Relaxed structures from a DFT study of an adlayer of atomic P on Al-terminated RuAl(100)

They can include metastable forms and reference structures, such as a clean host or a free molecule. Learned potentials proposed many of the starting structures, and made any amorphous part.

A slab (Al48P10Ru36), relaxed in rev-vdW-DF2 with the first 48 atoms held:
94
Lattice="10.7907 0 0 -4.1503 9.9606 0 0 0 25" pbc="T T F"
Al 0 0 6
Al 4.15 0.83 6
Al 8.3 1.66 6
Al 1.66 2.49 6
Al 5.81 3.32 6
Al -0.83 4.15 6
Al 3.32 4.98 6
Al 7.471 5.81 6
Al 0.83 6.64 6
Al 4.98 7.471 6
Al -1.66 8.3 6
Al 2.49 9.131 6
Ru 2.075 0.415 7.496
Ru 6.225 1.245 7.496
Ru -0.415 2.075 7.496
Ru 3.735 2.905 7.496
Ru 7.886 3.735 7.496
Ru 1.245 4.565 7.496
Ru 5.395 5.395 7.496
Ru -1.245 6.225 7.496
Ru 2.905 7.056 7.496
Ru 7.055 7.886 7.496
Ru 0.415 8.716 7.496
Ru 4.565 9.546 7.496
Al 0 0 8.993
Al 4.15 0.83 8.993
Al 8.3 1.66 8.993
Al 1.66 2.49 8.993
Al 5.81 3.32 8.993
Al -0.83 4.15 8.993
Al 3.32 4.98 8.993
Al 7.471 5.81 8.993
Al 0.83 6.64 8.993
Al 4.98 7.471 8.993
Al -1.66 8.3 8.993
Al 2.49 9.131 8.993
Ru 2.075 0.415 10.489
Ru 6.225 1.245 10.489
Ru -0.415 2.075 10.489
Ru 3.735 2.905 10.489
Ru 7.886 3.735 10.489
Ru 1.245 4.565 10.489
Ru 5.395 5.395 10.489
Ru -1.245 6.225 10.489
Ru 2.905 7.056 10.489
Ru 7.055 7.886 10.489
Ru 0.415 8.716 10.489
Ru 4.565 9.546 10.489
Al 1.65 2.481 11.929
Al 3.34 4.977 11.925
Al 10.741 0 11.973
Al 4.187 0.806 11.984
Al 8.287 1.662 12.012
Al 5.84 3.274 11.979
Al -0.863 4.158 11.969
Al 7.517 5.816 11.98
Al 0.817 6.677 11.979
Al 4.978 7.513 11.965
Al -1.656 8.283 11.977
Al 2.479 9.137 12.001
Ru 2.046 0.434 13.421
Ru 3.724 2.893 13.411
Ru 1.284 4.564 13.374
Ru 5.41 5.39 13.406
Ru 2.948 7.02 13.449
Ru -0.393 2.078 13.517
Ru 7.037 7.889 13.459
Ru 7.876 3.775 13.567
Ru -1.23 6.25 13.6
Ru 0.376 8.698 13.554
Ru 6.217 1.214 13.67
Ru 4.528 9.553 13.65
Al -0.686 4.165 14.767
Al 3.979 0.884 14.93
Al 8.39 1.804 14.881
Al 1.725 2.571 14.878
Al 5.679 3.376 14.869
Al 3.347 4.917 14.868
Al 7.427 5.914 14.934
Al 1.007 6.503 14.925
Al 5.021 7.369 14.925
Al -1.77 8.401 14.929
Al 2.389 8.894 14.92
Al -4.092 9.946 14.888
P 6.442 1.028 16.199
P 3.72 2.942 16.232
P 7.616 3.941 16.212
P 3.104 6.829 16.236
P 6.99 7.984 16.241
P 0.207 8.857 16.191
P -0.14 2.12 16.259
P -0.842 6.168 16.297
P 4.18 9.791 16.261
P -1.165 4.033 17.198

A slab (Al48P12Ru36), relaxed in rev-vdW-DF2 with the first 48 atoms held:
96
Lattice="10.7907 0 0 -4.1503 9.9606 0 0 0 25" pbc="T T F"
Al 0 0 6
Al 4.15 0.83 6
Al 8.3 1.66 6
Al 1.66 2.49 6
Al 5.81 3.32 6
Al -0.83 4.15 6
Al 3.32 4.98 6
Al 7.471 5.81 6
Al 0.83 6.64 6
Al 4.98 7.471 6
Al -1.66 8.3 6
Al 2.49 9.131 6
Ru 2.075 0.415 7.496
Ru 6.225 1.245 7.496
Ru -0.415 2.075 7.496
Ru 3.735 2.905 7.496
Ru 7.886 3.735 7.496
Ru 1.245 4.565 7.496
Ru 5.395 5.395 7.496
Ru -1.245 6.225 7.496
Ru 2.905 7.056 7.496
Ru 7.055 7.886 7.496
Ru 0.415 8.716 7.496
Ru 4.565 9.546 7.496
Al 0 0 8.993
Al 4.15 0.83 8.993
Al 8.3 1.66 8.993
Al 1.66 2.49 8.993
Al 5.81 3.32 8.993
Al -0.83 4.15 8.993
Al 3.32 4.98 8.993
Al 7.471 5.81 8.993
Al 0.83 6.64 8.993
Al 4.98 7.471 8.993
Al -1.66 8.3 8.993
Al 2.49 9.131 8.993
Ru 2.075 0.415 10.489
Ru 6.225 1.245 10.489
Ru -0.415 2.075 10.489
Ru 3.735 2.905 10.489
Ru 7.886 3.735 10.489
Ru 1.245 4.565 10.489
Ru 5.395 5.395 10.489
Ru -1.245 6.225 10.489
Ru 2.905 7.056 10.489
Ru 7.055 7.886 10.489
Ru 0.415 8.716 10.489
Ru 4.565 9.546 10.489
Al 1.66 2.464 11.943
Al 3.349 4.984 11.923
Al 4.998 7.436 11.934
Al 2.46 9.139 11.943
Al -4.107 9.958 11.945
Al 4.144 0.818 11.979
Al 8.298 1.703 11.969
Al 5.831 3.323 11.979
Al -0.885 4.133 11.953
Al 7.476 5.784 11.994
Al 0.795 6.7 11.957
Al -1.636 8.313 11.977
Ru 1.203 4.593 13.333
Ru 2.91 7.061 13.446
Ru 4.588 9.555 13.361
Ru 6.234 1.23 13.528
Ru 3.735 2.923 13.473
Ru 7.061 7.85 13.484
Ru 2.041 0.461 13.597
Ru -0.389 2.037 13.56
Ru 7.904 3.729 13.577
Ru 5.355 5.387 13.616
Ru -1.245 6.223 13.584
Ru 0.458 8.743 13.601
Al 3.101 4.982 14.72
Al 1.674 2.732 14.81
Al -0.718 4.117 14.812
Al 4.928 7.584 14.777
Al -1.674 8.34 14.766
Al 2.707 9.1 14.81
Al 6.513 9.804 14.841
Al 4.129 0.936 14.86
Al 8.351 1.528 14.881
Al 5.769 3.242 14.855
Al 7.466 5.778 14.897
Al 0.941 6.59 14.859
P 1.912 0.622 16.131
P -0.086 1.82 16.235
P 7.823 3.549 16.156
P 4.973 5.321 16.218
P -0.919 6.298 16.243
P 6.918 7.659 16.247
P 0.695 9.03 16.191
P 6.275 0.965 16.251
P 3.735 3.212 16.253
P 3.114 6.941 16.269
P -1.176 4.337 17.213
P -1.865 8.18 17.156

A slab (Al48P12Ru36), relaxed in rev-vdW-DF2 with the first 48 atoms held:
96
Lattice="10.7907 0 0 -4.1503 9.9606 0 0 0 25" pbc="T T F"
Al 0 0 6
Al 4.15 0.83 6
Al 8.3 1.66 6
Al 1.66 2.49 6
Al 5.81 3.32 6
Al -0.83 4.15 6
Al 3.32 4.98 6
Al 7.471 5.81 6
Al 0.83 6.64 6
Al 4.98 7.471 6
Al -1.66 8.3 6
Al 2.49 9.131 6
Ru 2.075 0.415 7.496
Ru 6.225 1.245 7.496
Ru -0.415 2.075 7.496
Ru 3.735 2.905 7.496
Ru 7.886 3.735 7.496
Ru 1.245 4.565 7.496
Ru 5.395 5.395 7.496
Ru -1.245 6.225 7.496
Ru 2.905 7.056 7.496
Ru 7.055 7.886 7.496
Ru 0.415 8.716 7.496
Ru 4.565 9.546 7.496
Al 0 0 8.993
Al 4.15 0.83 8.993
Al 8.3 1.66 8.993
Al 1.66 2.49 8.993
Al 5.81 3.32 8.993
Al -0.83 4.15 8.993
Al 3.32 4.98 8.993
Al 7.471 5.81 8.993
Al 0.83 6.64 8.993
Al 4.98 7.471 8.993
Al -1.66 8.3 8.993
Al 2.49 9.131 8.993
Ru 2.075 0.415 10.489
Ru 6.225 1.245 10.489
Ru -0.415 2.075 10.489
Ru 3.735 2.905 10.489
Ru 7.886 3.735 10.489
Ru 1.245 4.565 10.489
Ru 5.395 5.395 10.489
Ru -1.245 6.225 10.489
Ru 2.905 7.056 10.489
Ru 7.055 7.886 10.489
Ru 0.415 8.716 10.489
Ru 4.565 9.546 10.489
Al -0.804 4.149 11.939
Al 7.471 5.833 11.948
Al 0.845 6.623 11.944
Al -1.698 8.286 11.946
Al 4.175 0.884 11.977
Al 8.263 1.615 11.992
Al 1.678 2.505 11.954
Al 5.792 3.283 11.977
Al 3.314 4.968 11.96
Al 4.971 7.519 12.001
Al 2.538 9.157 12.002
Al 6.615 9.911 11.998
Ru 2.084 0.372 13.445
Ru -0.423 2.068 13.407
Ru 7.894 3.721 13.434
Ru 5.422 5.411 13.399
Ru -1.256 6.202 13.415
Ru 0.411 8.754 13.37
Ru 3.7 2.886 13.603
Ru 1.294 4.599 13.55
Ru 2.864 7.044 13.55
Ru 7.063 7.888 13.643
Ru 6.239 1.281 13.671
Ru 4.563 9.53 13.73
Al 1.517 2.398 14.753
Al 5.807 3.504 14.848
Al -0.788 4.164 14.788
Al 3.502 5.038 14.809
Al 7.536 5.675 14.837
Al 0.638 6.773 14.781
Al -1.532 8.247 14.822
Al 0.09 0.112 14.905
Al 4.038 0.722 14.913
Al 8.423 1.773 14.895
Al 4.947 7.321 14.885
Al 2.342 9.049 14.87
P 1.428 4.585 16.121
P 5.891 1.29 16.24
P 3.225 3.125 16.249
P 8.169 3.675 16.316
P 2.393 6.705 16.308
P 7.201 7.437 16.282
P 4.631 9.591 16.256
P 2.048 0.345 16.409
P 6.142 3.261 17.217
P -1.789 8.261 17.21
P 5.277 7.666 17.259
P 2.618 9.517 17.253

A slab (Al48P12Ru36), relaxed in rev-vdW-DF2 with the first 48 atoms held:
96
Lattice="10.7907 0 0 -4.1503 9.9606 0 0 0 25" pbc="T T F"
Al 0 0 6
Al 4.15 0.83 6
Al 8.3 1.66 6
Al 1.66 2.49 6
Al 5.81 3.32 6
Al -0.83 4.15 6
Al 3.32 4.98 6
Al 7.471 5.81 6
Al 0.83 6.64 6
Al 4.98 7.471 6
Al -1.66 8.3 6
Al 2.49 9.131 6
Ru 2.075 0.415 7.496
Ru 6.225 1.245 7.496
Ru -0.415 2.075 7.496
Ru 3.735 2.905 7.496
Ru 7.886 3.735 7.496
Ru 1.245 4.565 7.496
Ru 5.395 5.395 7.496
Ru -1.245 6.225 7.496
Ru 2.905 7.056 7.496
Ru 7.055 7.886 7.496
Ru 0.415 8.716 7.496
Ru 4.565 9.546 7.496
Al 0 0 8.993
Al 4.15 0.83 8.993
Al 8.3 1.66 8.993
Al 1.66 2.49 8.993
Al 5.81 3.32 8.993
Al -0.83 4.15 8.993
Al 3.32 4.98 8.993
Al 7.471 5.81 8.993
Al 0.83 6.64 8.993
Al 4.98 7.471 8.993
Al -1.66 8.3 8.993
Al 2.49 9.131 8.993
Ru 2.075 0.415 10.489
Ru 6.225 1.245 10.489
Ru -0.415 2.075 10.489
Ru 3.735 2.905 10.489
Ru 7.886 3.735 10.489
Ru 1.245 4.565 10.489
Ru 5.395 5.395 10.489
Ru -1.245 6.225 10.489
Ru 2.905 7.056 10.489
Ru 7.055 7.886 10.489
Ru 0.415 8.716 10.489
Ru 4.565 9.546 10.489
Al 0.021 0.008 11.95
Al 1.643 2.473 11.949
Al 3.318 4.974 11.899
Al 4.989 7.475 11.9
Al 4.141 0.804 11.993
Al 8.305 1.691 11.995
Al 5.865 3.277 11.968
Al -0.866 4.13 11.998
Al 7.541 5.784 11.981
Al 0.774 6.695 11.982
Al -1.628 8.311 11.993
Al 2.451 9.153 11.969
Ru 5.402 5.396 13.342
Ru 3.734 2.93 13.399
Ru 1.256 4.604 13.387
Ru 2.907 7.029 13.369
Ru 7.054 7.867 13.443
Ru 4.577 9.509 13.392
Ru 2.003 0.457 13.62
Ru 6.219 1.246 13.623
Ru -0.37 2.031 13.607
Ru -1.244 6.216 13.647
Ru 7.907 3.702 13.715
Ru 0.459 8.765 13.7
Al 5.685 3.483 14.836
Al -0.668 4.113 14.85
Al 3.372 5.032 14.836
Al 7.319 5.839 14.843
Al 4.935 7.372 14.779
Al -1.723 8.329 14.794
Al 3.999 1.029 14.888
Al 8.389 1.478 14.867
Al 1.756 2.775 14.858
Al 1.021 6.564 14.923
Al 2.735 8.949 14.868
Al 6.459 9.731 14.898
P 6.135 0.947 16.024
P 1.854 0.597 16.169
P -0.05 1.821 16.205
P 3.801 3.153 16.246
P -0.911 6.296 16.234
P 0.622 9.099 16.238
P 7.803 3.703 16.254
P 3.078 6.945 16.25
P 6.861 7.642 16.327
P -1.891 8.094 17.192
P 7.774 1.675 17.263
P -1.087 4.357 17.254

A slab (Al48P12Ru36), relaxed in rev-vdW-DF2 with the first 48 atoms held:
96
Lattice="10.7907 0 0 -4.1503 9.9606 0 0 0 25" pbc="T T F"
Al 0 0 6
Al 4.15 0.83 6
Al 8.3 1.66 6
Al 1.66 2.49 6
Al 5.81 3.32 6
Al -0.83 4.15 6
Al 3.32 4.98 6
Al 7.471 5.81 6
Al 0.83 6.64 6
Al 4.98 7.471 6
Al -1.66 8.3 6
Al 2.49 9.131 6
Ru 2.075 0.415 7.496
Ru 6.225 1.245 7.496
Ru -0.415 2.075 7.496
Ru 3.735 2.905 7.496
Ru 7.886 3.735 7.496
Ru 1.245 4.565 7.496
Ru 5.395 5.395 7.496
Ru -1.245 6.225 7.496
Ru 2.905 7.056 7.496
Ru 7.055 7.886 7.496
Ru 0.415 8.716 7.496
Ru 4.565 9.546 7.496
Al 0 0 8.993
Al 4.15 0.83 8.993
Al 8.3 1.66 8.993
Al 1.66 2.49 8.993
Al 5.81 3.32 8.993
Al -0.83 4.15 8.993
Al 3.32 4.98 8.993
Al 7.471 5.81 8.993
Al 0.83 6.64 8.993
Al 4.98 7.471 8.993
Al -1.66 8.3 8.993
Al 2.49 9.131 8.993
Ru 2.075 0.415 10.489
Ru 6.225 1.245 10.489
Ru -0.415 2.075 10.489
Ru 3.735 2.905 10.489
Ru 7.886 3.735 10.489
Ru 1.245 4.565 10.489
Ru 5.395 5.395 10.489
Ru -1.245 6.225 10.489
Ru 2.905 7.056 10.489
Ru 7.055 7.886 10.489
Ru 0.415 8.716 10.489
Ru 4.565 9.546 10.489
Al 0.031 0.001 11.937
Al 1.653 2.456 11.932
Al 3.359 4.969 11.929
Al 4.997 7.449 11.916
Al 2.438 9.13 11.943
Al 4.152 0.813 11.982
Al 8.283 1.717 11.961
Al 5.829 3.328 11.97
Al -0.862 4.147 11.961
Al 7.483 5.784 11.983
Al 0.812 6.684 11.953
Al -1.642 8.314 11.984
Ru 4.543 9.573 13.337
Ru 1.254 4.558 13.358
Ru 2.922 7.015 13.437
Ru -0.425 2.056 13.528
Ru 3.722 2.903 13.485
Ru -1.214 6.245 13.534
Ru 7.061 7.856 13.492
Ru 2.029 0.438 13.572
Ru 6.236 1.243 13.559
Ru 7.919 3.731 13.615
Ru 5.376 5.441 13.596
Ru 0.433 8.745 13.623
Al 4.916 7.668 14.72
Al 1.607 2.618 14.788
Al 5.752 3.347 14.758
Al -0.641 4.189 14.842
Al 3.174 4.92 14.831
Al 0.963 6.534 14.815
Al 2.642 9.021 14.771
Al 6.476 9.841 14.785
Al 4.08 0.915 14.853
Al 8.374 1.524 14.909
Al 7.552 5.818 14.854
Al -1.714 8.333 14.866
P 1.804 0.497 16.155
P 6.331 1.039 16.161
P 7.934 3.67 16.159
P 5.244 5.787 16.177
P -0.876 6.533 16.217
P -0.162 1.782 16.277
P 3.652 2.965 16.27
P 3.097 6.899 16.252
P 6.812 7.63 16.258
P 0.74 9.16 16.303
P 5.742 2.975 17.181
P -1.129 4.564 17.22

A slab (Al48P14Ru36), relaxed in rev-vdW-DF2 with the first 48 atoms held:
98
Lattice="10.7907 0 0 -4.1503 9.9606 0 0 0 25" pbc="T T F"
Al 0 0 6
Al 4.15 0.83 6
Al 8.3 1.66 6
Al 1.66 2.49 6
Al 5.81 3.32 6
Al -0.83 4.15 6
Al 3.32 4.98 6
Al 7.471 5.81 6
Al 0.83 6.64 6
Al 4.98 7.471 6
Al -1.66 8.3 6
Al 2.49 9.131 6
Ru 2.075 0.415 7.496
Ru 6.225 1.245 7.496
Ru -0.415 2.075 7.496
Ru 3.735 2.905 7.496
Ru 7.886 3.735 7.496
Ru 1.245 4.565 7.496
Ru 5.395 5.395 7.496
Ru -1.245 6.225 7.496
Ru 2.905 7.056 7.496
Ru 7.055 7.886 7.496
Ru 0.415 8.716 7.496
Ru 4.565 9.546 7.496
Al 0 0 8.993
Al 4.15 0.83 8.993
Al 8.3 1.66 8.993
Al 1.66 2.49 8.993
Al 5.81 3.32 8.993
Al -0.83 4.15 8.993
Al 3.32 4.98 8.993
Al 7.471 5.81 8.993
Al 0.83 6.64 8.993
Al 4.98 7.471 8.993
Al -1.66 8.3 8.993
Al 2.49 9.131 8.993
Ru 2.075 0.415 10.489
Ru 6.225 1.245 10.489
Ru -0.415 2.075 10.489
Ru 3.735 2.905 10.489
Ru 7.886 3.735 10.489
Ru 1.245 4.565 10.489
Ru 5.395 5.395 10.489
Ru -1.245 6.225 10.489
Ru 2.905 7.056 10.489
Ru 7.055 7.886 10.489
Ru 0.415 8.716 10.489
Ru 4.565 9.546 10.489
Al 5.788 3.288 11.943
Al 7.508 5.861 11.946
Al 0.806 6.601 11.948
Al 4.154 0.873 11.97
Al 8.297 1.617 11.978
Al 1.654 2.497 11.985
Al -0.787 4.142 11.975
Al 3.275 4.931 11.958
Al 5.004 7.539 11.962
Al -1.685 8.279 11.958
Al 2.53 9.178 11.957
Al 6.63 9.944 12.003
Ru 5.394 5.422 13.337
Ru 7.894 3.75 13.375
Ru 2.896 7.064 13.366
Ru 0.436 8.725 13.373
Ru 2.103 0.393 13.502
Ru 6.212 1.261 13.556
Ru -0.452 2.025 13.575
Ru 3.761 2.909 13.6
Ru 1.226 4.567 13.626
Ru -1.222 6.212 13.564
Ru 7.058 7.891 13.63
Ru 4.561 9.548 13.701
Al 8.174 1.847 14.843
Al 1.653 2.427 14.767
Al 5.9 3.525 14.783
Al 3.368 5.143 14.76
Al 7.419 5.665 14.77
Al 0.933 6.788 14.828
Al 4.838 7.318 14.814
Al -1.476 8.282 14.779
Al 2.382 8.989 14.839
Al 0.164 0.007 14.912
Al 4.168 0.723 14.881
Al -1.012 4.09 14.864
P 6.059 1.304 16.213
P 0.902 4.469 16.156
P 7.052 7.484 16.153
P 4.6 9.617 16.171
P 2.283 0.309 16.319
P 3.723 3.428 16.25
P 9.924 1.623 16.447
P -1.126 6.192 16.506
P 1.809 2.726 17.183
P 5.685 3.265 17.191
P 0.97 6.413 17.191
P 5.182 7.72 17.206
P 2.636 9.496 17.224
P -1.974 8.192 17.256

A slab (Al48P14Ru36), relaxed in rev-vdW-DF2 with the first 48 atoms held:
98
Lattice="10.7907 0 0 -4.1503 9.9606 0 0 0 25" pbc="T T F"
Al 0 0 6
Al 4.15 0.83 6
Al 8.3 1.66 6
Al 1.66 2.49 6
Al 5.81 3.32 6
Al -0.83 4.15 6
Al 3.32 4.98 6
Al 7.471 5.81 6
Al 0.83 6.64 6
Al 4.98 7.471 6
Al -1.66 8.3 6
Al 2.49 9.131 6
Ru 2.075 0.415 7.496
Ru 6.225 1.245 7.496
Ru -0.415 2.075 7.496
Ru 3.735 2.905 7.496
Ru 7.886 3.735 7.496
Ru 1.245 4.565 7.496
Ru 5.395 5.395 7.496
Ru -1.245 6.225 7.496
Ru 2.905 7.056 7.496
Ru 7.055 7.886 7.496
Ru 0.415 8.716 7.496
Ru 4.565 9.546 7.496
Al 0 0 8.993
Al 4.15 0.83 8.993
Al 8.3 1.66 8.993
Al 1.66 2.49 8.993
Al 5.81 3.32 8.993
Al -0.83 4.15 8.993
Al 3.32 4.98 8.993
Al 7.471 5.81 8.993
Al 0.83 6.64 8.993
Al 4.98 7.471 8.993
Al -1.66 8.3 8.993
Al 2.49 9.131 8.993
Ru 2.075 0.415 10.489
Ru 6.225 1.245 10.489
Ru -0.415 2.075 10.489
Ru 3.735 2.905 10.489
Ru 7.886 3.735 10.489
Ru 1.245 4.565 10.489
Ru 5.395 5.395 10.489
Ru -1.245 6.225 10.489
Ru 2.905 7.056 10.489
Ru 7.055 7.886 10.489
Ru 0.415 8.716 10.489
Ru 4.565 9.546 10.489
Al 3.293 4.936 11.949
Al 4.155 0.873 11.981
Al 8.263 1.624 11.979
Al 1.677 2.506 11.955
Al 5.802 3.278 11.952
Al -0.812 4.18 11.965
Al 7.512 5.847 11.98
Al 0.792 6.612 11.952
Al 5.018 7.529 11.963
Al -1.69 8.269 11.972
Al 2.525 9.185 11.96
Al 6.622 9.912 11.986
Ru -0.435 2.054 13.398
Ru 5.399 5.406 13.358
Ru 2.908 7.068 13.353
Ru 0.426 8.736 13.378
Ru 2.052 0.397 13.488
Ru 7.9 3.728 13.461
Ru 6.234 1.238 13.639
Ru 3.725 2.898 13.607
Ru 1.261 4.597 13.585
Ru -1.231 6.202 13.654
Ru 7.044 7.903 13.664
Ru 4.557 9.542 13.657
Al 1.548 2.443 14.748
Al 5.842 3.441 14.723
Al -0.829 4.01 14.828
Al 3.379 5.166 14.782
Al 7.376 5.667 14.842
Al 0.952 6.816 14.808
Al 4.838 7.346 14.826
Al -1.507 8.324 14.784
Al 0.021 0.134 14.917
Al 4.038 0.714 14.864
Al 8.382 1.74 14.888
Al 2.432 8.977 14.85
P 5.846 1.126 16.194
P 3.728 3.376 16.182
P 1.019 4.55 16.197
P 7.032 7.498 16.181
P 2.018 0.369 16.327
P 7.905 3.699 16.299
P 4.641 9.608 16.302
P -1.1 6.274 16.375
P 1.823 2.714 17.175
P 5.802 3.078 17.21
P 0.965 6.517 17.182
P 5.136 7.59 17.205
P -1.985 8.221 17.244
P 2.599 9.444 17.241

A slab (Al48P14Ru36), relaxed in rev-vdW-DF2 with the first 48 atoms held:
98
Lattice="10.7907 0 0 -4.1503 9.9606 0 0 0 25" pbc="T T F"
Al 0 0 6
Al 4.15 0.83 6
Al 8.3 1.66 6
Al 1.66 2.49 6
Al 5.81 3.32 6
Al -0.83 4.15 6
Al 3.32 4.98 6
Al 7.471 5.81 6
Al 0.83 6.64 6
Al 4.98 7.471 6
Al -1.66 8.3 6
Al 2.49 9.131 6
Ru 2.075 0.415 7.496
Ru 6.225 1.245 7.496
Ru -0.415 2.075 7.496
Ru 3.735 2.905 7.496
Ru 7.886 3.735 7.496
Ru 1.245 4.565 7.496
Ru 5.395 5.395 7.496
Ru -1.245 6.225 7.496
Ru 2.905 7.056 7.496
Ru 7.055 7.886 7.496
Ru 0.415 8.716 7.496
Ru 4.565 9.546 7.496
Al 0 0 8.993
Al 4.15 0.83 8.993
Al 8.3 1.66 8.993
Al 1.66 2.49 8.993
Al 5.81 3.32 8.993
Al -0.83 4.15 8.993
Al 3.32 4.98 8.993
Al 7.471 5.81 8.993
Al 0.83 6.64 8.993
Al 4.98 7.471 8.993
Al -1.66 8.3 8.993
Al 2.49 9.131 8.993
Ru 2.075 0.415 10.489
Ru 6.225 1.245 10.489
Ru -0.415 2.075 10.489
Ru 3.735 2.905 10.489
Ru 7.886 3.735 10.489
Ru 1.245 4.565 10.489
Ru 5.395 5.395 10.489
Ru -1.245 6.225 10.489
Ru 2.905 7.056 10.489
Ru 7.055 7.886 10.489
Ru 0.415 8.716 10.489
Ru 4.565 9.546 10.489
Al 5.8 3.277 11.923
Al 7.508 5.867 11.937
Al 0.805 6.589 11.939
Al 4.135 0.858 11.955
Al 8.326 1.617 11.982
Al 1.664 2.49 12.005
Al -0.772 4.138 11.973
Al 3.273 4.926 11.951
Al 4.997 7.552 11.964
Al -1.711 8.291 11.956
Al 2.536 9.177 11.958
Al 6.62 9.958 12.033
Ru 5.394 5.422 13.307
Ru 0.405 8.71 13.337
Ru 7.911 3.755 13.364
Ru 2.881 7.054 13.354
Ru 6.222 1.241 13.532
Ru 2.066 0.379 13.57
Ru -0.391 2.053 13.645
Ru 3.792 2.872 13.581
Ru 1.24 4.572 13.644
Ru -1.236 6.232 13.561
Ru 7.024 7.893 13.672
Ru 4.545 9.568 13.795
Al 5.906 3.542 14.711
Al 4.189 0.69 14.833
Al 8.238 1.858 14.813
Al -0.957 4.182 14.828
Al 3.478 5.052 14.754
Al 7.412 5.662 14.764
Al 0.905 6.789 14.802
Al 4.801 7.297 14.785
Al -1.514 8.281 14.781
Al 2.31 8.997 14.814
Al 1.755 2.451 14.853
Al 0.093 0.002 15.029
P 6.301 1.457 16.117
P 1.735 4.743 16.23
P 6.931 7.407 16.205
P -0.451 2.37 16.305
P 4.405 9.422 16.313
P 2.455 0.169 16.416
P 4.429 2.738 16.352
P -1.121 6.194 16.453
P 1.565 2.808 17.244
P 0.95 6.522 17.202
P 4.981 7.415 17.189
P 2.357 9.445 17.188
P -2.052 8.096 17.325
P 10.165 0.447 17.389

A slab (Al48P14Ru36), relaxed in rev-vdW-DF2 with the first 48 atoms held:
98
Lattice="10.7907 0 0 -4.1503 9.9606 0 0 0 25" pbc="T T F"
Al 0 0 6
Al 4.15 0.83 6
Al 8.3 1.66 6
Al 1.66 2.49 6
Al 5.81 3.32 6
Al -0.83 4.15 6
Al 3.32 4.98 6
Al 7.471 5.81 6
Al 0.83 6.64 6
Al 4.98 7.471 6
Al -1.66 8.3 6
Al 2.49 9.131 6
Ru 2.075 0.415 7.496
Ru 6.225 1.245 7.496
Ru -0.415 2.075 7.496
Ru 3.735 2.905 7.496
Ru 7.886 3.735 7.496
Ru 1.245 4.565 7.496
Ru 5.395 5.395 7.496
Ru -1.245 6.225 7.496
Ru 2.905 7.056 7.496
Ru 7.055 7.886 7.496
Ru 0.415 8.716 7.496
Ru 4.565 9.546 7.496
Al 0 0 8.993
Al 4.15 0.83 8.993
Al 8.3 1.66 8.993
Al 1.66 2.49 8.993
Al 5.81 3.32 8.993
Al -0.83 4.15 8.993
Al 3.32 4.98 8.993
Al 7.471 5.81 8.993
Al 0.83 6.64 8.993
Al 4.98 7.471 8.993
Al -1.66 8.3 8.993
Al 2.49 9.131 8.993
Ru 2.075 0.415 10.489
Ru 6.225 1.245 10.489
Ru -0.415 2.075 10.489
Ru 3.735 2.905 10.489
Ru 7.886 3.735 10.489
Ru 1.245 4.565 10.489
Ru 5.395 5.395 10.489
Ru -1.245 6.225 10.489
Ru 2.905 7.056 10.489
Ru 7.055 7.886 10.489
Ru 0.415 8.716 10.489
Ru 4.565 9.546 10.489
Al 5.81 3.275 11.942
Al 3.288 4.952 11.929
Al 0.799 6.607 11.944
Al -1.684 8.274 11.948
Al 4.163 0.861 11.964
Al 8.301 1.631 12
Al 1.646 2.499 11.954
Al -0.819 4.153 11.967
Al 7.521 5.836 11.962
Al 5.009 7.543 11.957
Al 2.525 9.189 11.962
Al 6.604 9.946 11.992
Ru 5.41 5.417 13.322
Ru 2.908 7.07 13.353
Ru 0.427 8.717 13.378
Ru 2.051 0.381 13.453
Ru 3.732 2.92 13.527
Ru 7.871 3.714 13.473
Ru 6.22 1.251 13.626
Ru -0.411 2.074 13.592
Ru 1.252 4.58 13.569
Ru -1.236 6.238 13.613
Ru 7.055 7.884 13.623
Ru 4.559 9.556 13.68
Al 3.442 5.155 14.746
Al 4.051 0.728 14.81
Al 1.752 2.396 14.76
Al 5.749 3.475 14.766
Al -0.901 4.166 14.776
Al 7.358 5.674 14.818
Al 0.964 6.776 14.818
Al 4.847 7.352 14.811
Al -1.501 8.343 14.788
Al 2.41 8.981 14.835
Al 0.067 0.004 14.911
Al 8.28 1.748 14.929
P 1.224 4.392 16.027
P 5.794 1.133 16.226
P 7.054 7.492 16.188
P 2.028 0.382 16.315
P -0.158 2.384 16.284
P 3.58 3.493 16.348
P 7.816 3.719 16.318
P 4.583 9.627 16.265
P -1.069 6.275 16.398
P 5.814 3.098 17.218
P 1.006 6.254 17.194
P 5.154 7.641 17.2
P 2.534 9.396 17.221
P -1.956 8.216 17.26
